Relaxed structures from a DFT study of a vacancy of O next to a vacancy of O in HfZrO4 (Pc)

They can include metastable forms and reference structures, such as a clean host or a free molecule. Learned potentials proposed many of the starting structures, and made any amorphous part.

A periodic cell (Hf24O94Zr24, charge +1, net moment 1 μB), relaxed in r2SCAN:
142
Lattice="-5.2808 -10.1022 5.078 -5.2348 5.0511 -10.1561 5.2962 -5.0511 -10.1561" pbc="T T T"
Zr -0.106 -1.179 -17.768
O -1.353 -4.854 -16.5
O -1.37 0.186 -16.491
O -0.668 -2.184 -15.928
Hf -2.414 -6.229 -15.224
Hf 0.229 -3.858 -15.209
Hf -2.412 -1.175 -15.227
O -3.796 -5.247 -13.957
O -1.164 -4.861 -13.964
O -3.788 -0.19 -13.955
O -1.159 0.197 -13.962
O -4.536 -7.941 -13.424
O -1.901 -7.22 -13.422
O -4.536 -2.899 -13.391
O 0.73 -2.878 -13.404
O -1.908 -2.165 -13.399
Zr -2.749 -8.924 -12.696
Zr -5.392 -6.26 -12.704
Zr -0.115 -6.247 -12.686
Zr -2.743 -3.872 -12.682
Zr 2.516 -3.865 -12.681
Zr -0.12 -1.174 -12.683
Zr -2.735 1.197 -12.69
O -4.006 -10.287 -11.413
O -1.367 -9.914 -11.42
O -4.012 -5.268 -11.401
O 1.256 -5.242 -11.404
O -1.383 -4.864 -11.397
O 3.892 -4.864 -11.414
O -3.997 -0.184 -11.403
O -1.37 0.203 -11.409
O -3.314 -7.906 -10.865
O -5.961 -7.243 -10.87
O -0.697 -7.24 -10.853
O 1.935 -2.856 -10.862
O -3.315 2.185 -10.85
O -3.348 -2.88 -10.821
O -5.927 -2.187 -10.835
O -0.706 -2.188 -10.848
Hf -2.422 -11.272 -10.159
Hf -5.053 -8.92 -10.152
Hf 0.209 -8.94 -10.181
Hf 2.833 -6.227 -10.155
Hf -5.096 -3.93 -10.227
Hf -2.447 -1.179 -10.157
Hf -5.068 1.183 -10.159
Hf -2.423 -6.224 -10.13
Hf 0.199 -3.881 -10.149
O -3.814 -10.287 -8.888
O -1.181 -9.906 -8.896
O 1.456 -5.242 -8.88
O -1.157 -4.873 -8.871
O 4.083 -4.857 -8.889
O -6.421 -4.837 -8.888
O -3.87 -0.237 -8.873
O -6.482 0.222 -8.889
O -1.21 0.189 -8.891
O -3.817 -5.126 -8.824
O -4.536 -7.891 -8.364
O 0.709 -7.943 -8.352
O -7.088 -2.193 -8.36
O -1.911 -12.272 -8.343
O -7.186 -7.188 -8.311
O -1.923 -7.206 -8.328
O 3.34 -7.207 -8.328
O 0.685 -2.884 -8.327
O -2.023 -2.145 -8.32
O -4.561 2.149 -8.327
Zr -0.139 -11.279 -7.617
Zr -2.772 -8.917 -7.626
Zr 2.478 -8.904 -7.626
Zr -0.126 -6.252 -7.609
Zr -5.362 -6.176 -7.601
Zr -8.029 -3.863 -7.616
Zr 2.491 -3.872 -7.609
Zr -0.157 -1.182 -7.618
Zr -5.445 -1.084 -7.591
Zr -2.777 1.179 -7.609
Zr -2.703 -3.88 -7.523
O -4.025 -10.273 -6.336
O 1.248 -10.294 -6.337
O -1.395 -9.911 -6.337
O -9.279 -5.238 -6.339
O 1.217 -5.231 -6.323
O -6.645 -4.855 -6.335
O -1.45 -4.931 -6.306
O -4.022 -0.187 -6.313
O -1.394 0.181 -6.33
O -0.706 -12.294 -5.787
O -3.365 -7.871 -5.822
O 1.932 -7.912 -5.785
O -0.684 -7.271 -5.772
O -5.937 -7.202 -5.768
O -8.596 -2.858 -5.792
O -3.349 -2.882 -5.768
O 1.926 -2.862 -5.768
O -5.971 -2.17 -5.815
O -0.739 -2.236 -5.824
O -3.33 2.192 -5.784
Hf 0.187 -13.985 -5.081
Hf -2.448 -11.275 -5.081
Hf -5.093 -8.923 -5.079
Hf 0.199 -8.949 -5.066
Hf -7.707 -6.222 -5.078
Hf -5.104 -3.87 -5.13
Hf 0.193 -3.874 -5.052
Hf -2.446 -1.17 -5.067
Hf -2.404 -6.296 -5.015
O -3.846 -5.242 -3.919
O -3.849 -10.297 -3.819
O -1.205 -9.919 -3.809
O -9.102 -5.25 -3.812
O -6.478 -4.859 -3.816
O -1.182 -4.875 -3.795
O -3.821 -0.187 -3.797
O -1.187 0.183 -3.812
O -1.949 -12.27 -3.256
O -4.56 -7.938 -3.264
O -7.207 -7.226 -3.258
O 0.705 -2.879 -3.26
O -1.92 -2.178 -3.269
O -1.928 -7.23 -3.212
O -4.562 -2.888 -3.248
Zr -5.426 -6.232 -2.564
Zr -2.793 -3.875 -2.569
Zr -2.805 -8.945 -2.532
Zr -0.123 -6.232 -2.517
Zr -0.145 -1.178 -2.531
O -4.052 -10.303 -1.26
O -1.404 -9.917 -1.256
O -4.028 -5.252 -1.304
O -1.402 -4.866 -1.258
O -3.339 -7.926 -0.703
O -5.978 -7.239 -0.719
O -3.348 -2.869 -0.716
O -0.715 -2.184 -0.704
Hf -2.46 -11.294 0.019
Hf -5.09 -8.921 0.001
Hf -2.452 -6.227 -0.015
O -3.846 -5.255 1.25
O -3.835 -10.283 1.266
O -4.558 -7.923 1.817

A periodic cell (Hf24O94Zr24), relaxed in r2SCAN:
142
Lattice="-5.2808 -10.1022 5.078 -5.2348 5.0511 -10.1561 5.2962 -5.0511 -10.1561" pbc="T T T"
Zr -0.104 -1.19 -17.775
O -1.359 -4.874 -16.492
O -1.356 0.171 -16.496
O -0.672 -2.199 -15.941
Hf -2.41 -6.219 -15.211
Hf 0.225 -3.882 -15.231
Hf -2.412 -1.176 -15.234
O -1.156 -4.865 -13.962
O -3.798 -0.188 -13.968
O -1.164 0.198 -13.969
O -3.791 -5.24 -13.922
O -4.544 -7.935 -13.41
O -1.904 -7.213 -13.396
O -4.535 -2.885 -13.395
O 0.727 -2.886 -13.411
O -1.905 -2.166 -13.409
Zr -2.75 -8.926 -12.706
Zr -5.38 -6.251 -12.659
Zr -0.113 -6.243 -12.685
Zr -2.743 -3.854 -12.668
Zr 2.518 -3.864 -12.692
Zr -0.112 -1.177 -12.694
Zr -2.75 1.186 -12.695
O -3.998 -10.304 -11.421
O -1.366 -9.907 -11.427
O 1.257 -5.234 -11.413
O -1.376 -4.864 -11.41
O 3.885 -4.861 -11.41
O -4.003 -0.179 -11.418
O -1.37 0.198 -11.417
O -4.004 -5.263 -11.319
O -3.317 -7.919 -10.878
O -5.97 -7.278 -10.893
O 1.942 -2.855 -10.859
O -5.95 -2.168 -10.861
O -0.689 -2.19 -10.868
O -3.327 2.196 -10.868
O -0.686 -7.228 -10.834
O -3.323 -2.862 -10.845
Hf -2.422 -11.278 -10.163
Hf -5.047 -8.941 -10.17
Hf 0.209 -8.929 -10.161
Hf 2.831 -6.226 -10.157
Hf 0.203 -3.876 -10.156
Hf -2.421 -1.165 -10.156
Hf -5.064 1.172 -10.154
Hf -2.444 -6.22 -10.148
Hf -5.061 -3.885 -10.132
O -3.814 -10.297 -8.892
O -1.187 -9.898 -8.888
O 1.441 -5.243 -8.891
O -1.206 -4.858 -8.895
O 4.077 -4.863 -8.887
O -3.821 -0.203 -8.891
O -6.449 0.181 -8.885
O -1.185 0.204 -8.889
O -4.527 -7.92 -8.383
O -7.161 -2.202 -8.377
O -1.923 -12.261 -8.337
O 0.705 -7.941 -8.331
O -7.184 -7.186 -8.321
O -1.956 -7.184 -8.307
O 3.339 -7.223 -8.338
O -4.574 -2.945 -8.311
O 0.708 -2.887 -8.332
O -1.923 -2.142 -8.34
O -4.559 2.154 -8.332
Zr -5.385 -6.234 -7.657
Zr -2.748 -3.881 -7.655
Zr -0.142 -11.273 -7.606
Zr -2.768 -8.92 -7.61
Zr 2.497 -8.923 -7.605
Zr -0.137 -6.234 -7.617
Zr 2.498 -3.871 -7.608
Zr -8.054 -3.838 -7.593
Zr -5.394 -1.194 -7.615
Zr -0.136 -1.177 -7.611
Zr -2.766 1.183 -7.614
O -3.989 -5.243 -6.417
O -6.639 -4.865 -6.418
O -4.023 -10.286 -6.337
O 1.241 -10.296 -6.313
O -1.391 -9.909 -6.314
O 1.249 -5.254 -6.338
O -9.295 -5.234 -6.334
O -1.369 -4.864 -6.337
O -4.023 -0.193 -6.336
O -1.389 0.193 -6.332
O -0.708 -12.293 -5.783
O -3.337 -7.913 -5.786
O 1.932 -7.923 -5.77
O -0.694 -7.249 -5.781
O -8.601 -2.86 -5.751
O -3.337 -2.86 -5.769
O 1.937 -2.882 -5.779
O -5.982 -2.197 -5.792
O -0.696 -2.187 -5.783
O -3.332 2.186 -5.779
O -5.969 -7.231 -5.733
Hf 0.18 -13.982 -5.072
Hf -2.444 -11.276 -5.064
Hf -5.074 -8.917 -5.07
Hf 0.191 -8.93 -5.052
Hf -7.697 -6.221 -5.1
Hf -2.433 -6.226 -5.097
Hf -5.057 -3.883 -5.124
Hf 0.19 -3.882 -5.084
Hf -2.438 -1.182 -5.077
O -3.838 -5.248 -3.851
O -6.468 -4.85 -3.852
O -3.826 -10.288 -3.805
O -1.19 -9.915 -3.766
O -9.102 -5.246 -3.817
O -1.201 -4.858 -3.813
O -3.817 -0.189 -3.809
O -1.171 0.185 -3.806
O -1.938 -7.217 -3.262
O -4.578 -2.894 -3.27
O 0.705 -2.872 -3.268
O -1.935 -12.265 -3.248
O -4.565 -7.942 -3.24
O -7.216 -7.201 -3.246
O -1.935 -2.163 -3.248
Zr -5.421 -6.228 -2.558
Zr -2.791 -3.871 -2.556
Zr -2.782 -8.915 -2.516
Zr -0.154 -6.231 -2.531
Zr -0.144 -1.186 -2.528
O -4.037 -10.291 -1.253
O -4.036 -5.238 -1.276
O -1.406 -4.844 -1.262
O -1.4 -9.886 -1.156
O -3.356 -7.9 -0.711
O -5.982 -7.235 -0.712
O -3.359 -2.856 -0.72
O -0.718 -2.184 -0.701
Hf -2.445 -11.291 0.019
Hf -5.084 -8.919 0
Hf -2.452 -6.218 -0.011
O -3.781 -10.252 1.265
O -3.843 -5.241 1.27
O -4.599 -7.917 1.824

A periodic cell (Hf24O94Zr24, charge -2), relaxed in r2SCAN:
142
Lattice="-5.2808 -10.1022 5.078 -5.2348 5.0511 -10.1561 5.2962 -5.0511 -10.1561" pbc="T T T"
Zr -0.106 -1.176 -17.752
O -1.361 -4.874 -16.494
O -1.367 0.202 -16.489
O -0.657 -2.186 -15.927
Hf -2.374 -6.235 -15.195
Hf 0.212 -3.883 -15.215
Hf -2.409 -1.181 -15.245
O -3.789 -5.258 -13.959
O -1.149 -4.84 -13.954
O -3.747 -0.176 -13.98
O -1.145 0.196 -13.972
O 0.744 -2.841 -13.459
O -4.543 -7.942 -13.4
O -1.875 -7.221 -13.376
O -4.519 -2.904 -13.426
O -1.904 -2.157 -13.411
Zr -2.731 -8.903 -12.692
Zr -5.377 -6.234 -12.694
Zr -2.725 -3.888 -12.709
Zr -0.111 -1.176 -12.71
Zr -2.742 1.188 -12.709
Zr 2.484 -3.915 -12.623
Zr 0.05 -6.217 -12.547
O -4.012 -10.277 -11.399
O -1.375 -9.902 -11.397
O -3.999 -5.237 -11.417
O -1.361 -4.867 -11.391
O 3.866 -4.913 -11.38
O -3.996 -0.2 -11.426
O -1.38 0.209 -11.417
O -3.292 -7.902 -10.851
O -3.314 -2.865 -10.871
O -5.966 -2.211 -10.86
O -0.69 -2.167 -10.884
O -3.39 2.213 -10.884
O -5.93 -7.224 -10.85
O 1.937 -2.897 -10.827
O -0.602 -7.195 -10.747
Hf -5.065 -3.875 -10.164
Hf 0.17 -3.875 -10.2
Hf -2.426 -1.172 -10.171
Hf -5.071 1.123 -10.182
Hf -2.428 -11.282 -10.137
Hf -5.051 -8.918 -10.15
Hf 0.205 -8.924 -10.064
Hf 2.778 -6.315 -10.137
Hf -2.428 -6.21 -10.147
O 1.399 -5.262 -8.975
O -3.805 -10.263 -8.879
O -1.2 -9.909 -8.855
O -3.824 -5.246 -8.891
O -6.446 -4.856 -8.886
O 4.075 -4.871 -8.88
O -1.214 -4.846 -8.878
O -3.824 -0.188 -8.9
O -6.442 0.16 -8.887
O -1.19 0.192 -8.902
O -4.557 -2.882 -8.36
O -1.924 -2.158 -8.36
O -4.573 2.186 -8.398
O -1.937 -12.271 -8.324
O -4.56 -7.927 -8.318
O -7.177 -7.215 -8.344
O -1.947 -7.21 -8.328
O 3.343 -7.194 -8.274
O 0.724 -2.883 -8.336
O -7.194 -2.179 -8.331
O 0.663 -7.963 -8.246
Zr 2.479 -8.937 -7.671
Zr -0.155 -11.309 -7.599
Zr -2.771 -8.907 -7.582
Zr -5.404 -6.217 -7.604
Zr -0.176 -6.227 -7.604
Zr -8.037 -3.865 -7.596
Zr -2.775 -3.86 -7.624
Zr 2.476 -3.887 -7.648
Zr -5.406 -1.201 -7.589
Zr -0.129 -1.184 -7.634
Zr -2.777 1.202 -7.629
O 1.227 -5.234 -6.362
O -1.385 0.217 -6.35
O -4.028 -10.298 -6.322
O 1.237 -10.302 -6.32
O -1.402 -9.933 -6.318
O -9.333 -5.268 -6.323
O -4.028 -5.223 -6.334
O -6.677 -4.881 -6.326
O -1.411 -4.852 -6.339
O -4.03 -0.172 -6.335
O -0.689 -2.19 -5.866
O -0.722 -12.32 -5.768
O -3.346 -7.902 -5.76
O 1.936 -7.911 -5.778
O -5.995 -7.252 -5.788
O -0.722 -7.26 -5.801
O -8.602 -2.874 -5.758
O 1.949 -2.864 -5.801
O -3.354 -2.828 -5.835
O -5.965 -2.216 -5.778
O -3.336 2.209 -5.826
Hf 0.177 -13.999 -5.064
Hf -2.446 -11.288 -5.064
Hf -5.076 -8.914 -5.067
Hf 0.202 -8.928 -5.092
Hf -7.721 -6.227 -5.067
Hf 0.175 -3.87 -5.077
Hf -2.425 -1.168 -5.111
Hf -2.448 -6.185 -5.02
Hf -5.023 -3.882 -5.012
O -1.081 -4.978 -3.872
O -3.825 -10.292 -3.808
O -1.189 -9.928 -3.812
O -3.863 -5.297 -3.8
O -9.097 -5.239 -3.804
O -6.473 -4.856 -3.805
O -3.802 -0.205 -3.777
O -1.19 0.184 -3.819
O -1.811 -2.243 -3.476
O -1.93 -7.254 -3.252
O -7.194 -7.212 -3.261
O 0.729 -2.871 -3.285
O -1.933 -12.277 -3.245
O -4.59 -7.948 -3.23
O -4.524 -2.914 -3.224
Zr -0.145 -6.252 -2.554
Zr -0.181 -1.18 -2.58
Zr -2.791 -8.919 -2.53
Zr -5.373 -6.177 -2.527
Zr -2.772 -3.516 -2.185
O -4.042 -10.283 -1.25
O -1.411 -9.918 -1.257
O -1.379 -4.918 -1.276
O -4.033 -5.118 -1.231
O -0.96 -2.383 -0.897
O -3.367 -7.877 -0.715
O -5.965 -7.211 -0.677
Hf -2.461 -11.284 -0.003
Hf -5.094 -8.913 0.004
Hf -2.464 -6.192 -0.008
O -3.839 -10.297 1.269
O -3.902 -5.341 1.303
O -4.602 -7.977 1.853
